Relaxed structures from a DFT study of XeF2 adsorbed on a free monolayer of h-BN

They can include metastable forms and reference structures, such as a clean host or a free molecule. Learned potentials proposed many of the starting structures, and made any amorphous part.

A slab (B25F2N25Xe), relaxed in r2SCAN+rVV10 with the first atom held:
53
Lattice="12.5026 0 0 -6.2513 10.8276 0 0 0 21" pbc="T T F"
B 0 1.444 5.028
N 1.25 0.723 5.013
N 3.751 0.722 5.005
N 6.252 0.722 5.018
N 8.752 0.722 5.026
N 11.252 0.723 5.028
B 2.499 1.445 5.014
B 5.002 1.445 5.014
B 7.503 1.444 5.024
B 10.003 1.444 5.029
N 0 2.888 5.029
N 2.501 2.888 5.022
N 5.001 2.888 5.021
N 7.502 2.888 5.024
N 10.002 2.888 5.027
B -1.25 3.609 5.027
B 1.25 3.61 5.026
B 3.75 3.61 5.022
B 6.252 3.61 5.022
B 8.753 3.609 5.024
N -1.25 5.053 5.019
N 1.25 5.053 5.021
N 3.751 5.053 5.022
N 6.252 5.053 5.02
N 8.752 5.054 5.019
B -2.499 5.774 5.014
B 0.001 5.776 5.016
B 2.5 5.776 5.021
B 5.001 5.776 5.02
B 7.502 5.775 5.014
N -2.5 7.22 5.002
N 0.001 7.219 5
N 2.501 7.219 5.019
N 5.001 7.219 5.019
N 7.502 7.219 5.005
B -3.752 7.94 4.984
B -1.247 7.939 4.997
B 1.251 7.94 5.014
B 3.751 7.941 5.021
B 6.25 7.942 5.012
N -3.75 9.384 4.978
N -1.25 9.384 4.995
N 1.25 9.384 5.015
N 3.751 9.384 5.023
N 6.251 9.385 5.009
B -5.003 10.108 5.006
B -2.5 10.107 4.98
B 0.002 10.106 5.01
B 2.501 10.106 5.023
B 5.001 10.107 5.023
F -4.571 9.842 8.186
Xe -2.774 8.975 8.304
F -0.978 8.108 8.387

A slab (B25F2N25Xe), relaxed in r2SCAN+rVV10 with the first atom held:
53
Lattice="12.5026 0 0 -6.2513 10.8276 0 0 0 21" pbc="T T F"
B 0 1.444 5.028
N 1.249 0.722 5.031
N 3.749 0.722 5.033
N 6.25 0.722 5.026
N 8.751 0.722 5.024
N 11.251 0.722 5.029
B 2.5 1.444 5.034
B 4.999 1.444 5.035
B 7.499 1.444 5.03
B 10.002 1.445 5.029
N -0.001 2.888 5.03
N 2.499 2.888 5.035
N 5 2.888 5.038
N 7.5 2.888 5.039
N 10.001 2.888 5.035
B -1.251 3.61 5.034
B 1.249 3.609 5.032
B 3.75 3.609 5.036
B 6.25 3.61 5.04
B 8.75 3.61 5.039
N -1.251 5.053 5.035
N 1.249 5.053 5.03
N 3.749 5.053 5.031
N 6.25 5.053 5.039
N 8.751 5.053 5.042
B -2.502 5.776 5.038
B -0.002 5.775 5.027
B 2.5 5.773 5.024
B 5 5.776 5.032
B 7.5 5.776 5.041
N -2.502 7.219 5.035
N -0.001 7.219 5.016
N 2.499 7.219 5.011
N 5 7.218 5.017
N 7.5 7.219 5.039
B -3.753 7.941 5.038
B -1.253 7.942 5.024
B 1.248 7.94 4.995
B 3.752 7.939 5.017
B 6.25 7.94 5.034
N -3.752 9.384 5.035
N -1.252 9.384 5.016
N 1.249 9.384 4.995
N 3.749 9.384 5.023
N 6.25 9.384 5.033
B -5.002 10.106 5.035
B -2.502 10.106 5.031
B -0.004 10.107 5.017
B 2.499 10.107 5.005
B 5.001 10.106 5.03
F 3.939 7.856 8.31
Xe 2.106 8.643 8.326
F 0.27 9.428 8.308

A slab (B25F2N25Xe), relaxed in r2SCAN+rVV10 with the first atom held:
53
Lattice="12.5026 0 0 -6.2513 10.8276 0 0 0 21" pbc="T T F"
B 0 1.444 5.028
N 1.251 0.723 5.024
B 2.503 1.443 5.032
N 0.001 2.888 5.045
N 2.501 2.888 5.049
B 1.251 3.613 5.047
N 3.752 0.723 5.051
N 6.252 0.723 5.074
N 8.753 0.723 5.075
N 11.254 0.723 5.053
B 5.002 1.444 5.065
B 7.502 1.445 5.077
B 10.002 1.445 5.067
N 5.002 2.888 5.07
N 7.502 2.888 5.08
N 10.003 2.888 5.073
B -1.25 3.612 5.066
B 3.753 3.611 5.063
B 6.253 3.611 5.078
B 8.752 3.611 5.08
N -1.249 5.054 5.072
N 1.251 5.054 5.059
N 3.752 5.054 5.072
N 6.252 5.054 5.081
N 8.753 5.054 5.081
B -2.499 5.776 5.079
B 0.001 5.776 5.072
B 2.501 5.776 5.07
B 5.002 5.776 5.078
B 7.503 5.776 5.081
N -2.5 7.219 5.076
N 0.001 7.219 5.076
N 2.502 7.219 5.076
N 5.002 7.219 5.078
N 7.503 7.219 5.076
B -3.75 7.941 5.07
B -1.25 7.941 5.076
B 1.251 7.941 5.077
B 3.752 7.94 5.077
B 6.253 7.941 5.074
N -3.75 9.384 5.05
N -1.25 9.385 5.071
N 1.251 9.385 5.077
N 3.752 9.385 5.074
N 6.253 9.385 5.062
B -4.999 10.104 5.051
B -2.501 10.105 5.06
B 0 10.106 5.075
B 2.501 10.106 5.075
B 5.003 10.105 5.062
F -4.492 10.735 8.161
Xe 1.115 1.788 8.381
F 0.474 3.667 8.575

A slab (B25F2N25Xe), relaxed in r2SCAN+rVV10 with the first atom held:
53
Lattice="12.5026 0 0 -6.2513 10.8276 0 0 0 21" pbc="T T F"
B 0 1.444 5.028
N 1.25 0.723 5.027
N 3.75 0.723 5.032
N 6.251 0.723 5.04
N 8.752 0.723 5.043
N 11.252 0.723 5.034
B 2.5 1.445 5.033
B 5 1.445 5.039
B 7.501 1.445 5.043
B 10.002 1.444 5.038
N 0 2.888 5.027
N 2.5 2.888 5.036
N 5.001 2.888 5.044
N 7.501 2.888 5.043
N 10.002 2.889 5.035
B -1.25 3.609 5.027
B 1.25 3.61 5.029
B 3.75 3.61 5.042
B 6.251 3.611 5.043
B 8.751 3.61 5.034
N -1.25 5.054 5.018
N 1.25 5.053 5.019
N 3.75 5.054 5.042
N 6.251 5.054 5.041
N 8.752 5.054 5.023
B -2.502 5.775 5
B 0.003 5.774 5.012
B 2.5 5.775 5.035
B 5 5.776 5.043
B 7.5 5.777 5.029
N -2.501 7.219 4.985
N -0.001 7.219 5.003
N 2.5 7.219 5.034
N 5.001 7.219 5.042
N 7.501 7.22 5.021
B -3.753 7.943 5.011
B -1.251 7.942 4.985
B 1.252 7.941 5.024
B 3.751 7.941 5.042
B 6.251 7.941 5.035
N -3.752 9.385 5.009
N -1.251 9.384 5.011
N 1.25 9.385 5.034
N 3.75 9.385 5.042
N 6.251 9.385 5.032
B -5.002 10.107 5.025
B -2.503 10.107 5.018
B 0 10.107 5.028
B 2.501 10.107 5.041
B 5.001 10.106 5.037
F -3.226 7.926 8.162
Xe -1.456 7.014 8.322
F 0.316 6.105 8.45

A slab (B25F2N25Xe), relaxed in r2SCAN+rVV10 with the first atom held:
53
Lattice="12.5026 0 0 -6.2513 10.8276 0 0 0 21" pbc="T T F"
B 0 1.444 5.028
N 8.746 0.722 5.007
N 11.254 0.721 4.991
B 10 1.447 4.993
N -0.003 2.889 5.033
N 10 2.888 4.986
B -1.252 3.612 5.014
B 8.749 3.612 5.037
N -1.251 5.054 5.045
N 1.247 0.726 5.051
N 6.25 0.726 5.075
B 7.497 1.444 5.058
B 2.489 1.461 5.149
N 7.5 2.889 5.073
B 1.249 3.609 5.129
N 1.245 5.054 5.083
N 6.255 5.054 5.147
N 8.75 5.054 5.071
B -2.502 5.78 5.064
B 0.002 5.773 5.078
B 7.497 5.773 5.121
N -2.502 7.222 5.071
N -0.006 7.221 5.093
N 7.504 7.222 5.127
B -3.751 7.946 5.097
B -1.254 7.946 5.085
N -3.753 9.389 5.107
N -1.253 9.389 5.107
N 1.244 9.387 5.112
N 3.749 9.394 5.117
N 6.254 9.387 5.112
B -5.008 10.111 5.088
B -2.503 10.115 5.127
B 0.003 10.112 5.096
B 2.502 10.103 5.064
B 4.995 10.102 5.058
N 3.748 0.731 5.164
B 5.008 1.462 5.166
B 6.249 3.608 5.175
B 2.487 5.788 5.178
B 5.011 5.789 5.213
N 2.482 7.217 5.244
B 1.24 7.944 5.164
B 6.257 7.944 5.185
N 2.482 2.887 5.263
N 5.014 2.887 5.29
N 3.748 5.078 5.3
N 5.016 7.218 5.269
B 3.745 7.974 5.68
B 3.743 3.606 5.753
F 3.731 8.057 7.096
F 3.725 3.64 7.168
Xe 1.068 6.027 8.733

A slab (B25F2N25Xe, net moment 2 μB), relaxed in r2SCAN+rVV10 with the first atom held:
53
Lattice="12.5026 0 0 -6.2513 10.8276 0 0 0 21" pbc="T T F"
B 0 1.444 5.028
N 8.755 0.726 5.003
N 11.257 0.726 5.007
B 7.509 1.444 5.027
B 10.006 1.446 4.991
N 0.005 2.89 5.001
N 7.505 2.89 5.014
N 10.006 2.892 4.97
B -1.246 3.609 4.984
B 8.756 3.609 4.995
N -1.244 5.057 4.995
N 8.755 5.057 5.015
B -2.496 5.781 5.009
B 0.003 5.778 5.042
N -2.496 7.222 5.027
B -1.249 7.946 5.047
N 1.255 0.724 5.066
N 3.755 0.722 5.138
N 6.254 0.724 5.062
B 2.501 1.446 5.14
B 5.008 1.446 5.141
B 1.258 3.603 5.094
B 6.253 3.603 5.12
N 1.257 5.053 5.075
N 6.256 5.054 5.129
B 7.509 5.779 5.079
N 0.001 7.221 5.052
N 7.51 7.221 5.086
B -3.743 7.946 5.061
B 1.243 7.949 5.133
N -3.746 9.386 5.08
N -1.246 9.386 5.071
N 1.252 9.386 5.114
N 6.258 9.386 5.13
B -4.999 10.106 5.091
B -2.496 10.11 5.094
B 0.006 10.107 5.08
B 2.521 10.107 5.106
B 4.988 10.107 5.113
N 2.494 2.886 5.231
N 5.015 2.886 5.241
B 2.496 5.787 5.191
B 5.016 5.788 5.225
N 2.49 7.216 5.234
B 6.267 7.949 5.161
N 3.755 9.402 5.205
N 3.754 5.076 5.316
N 5.021 7.217 5.264
B 3.752 3.592 5.737
B 3.75 7.971 5.703
F 3.745 3.581 7.149
F 3.731 7.946 7.12
Xe 1.086 5.765 8.722
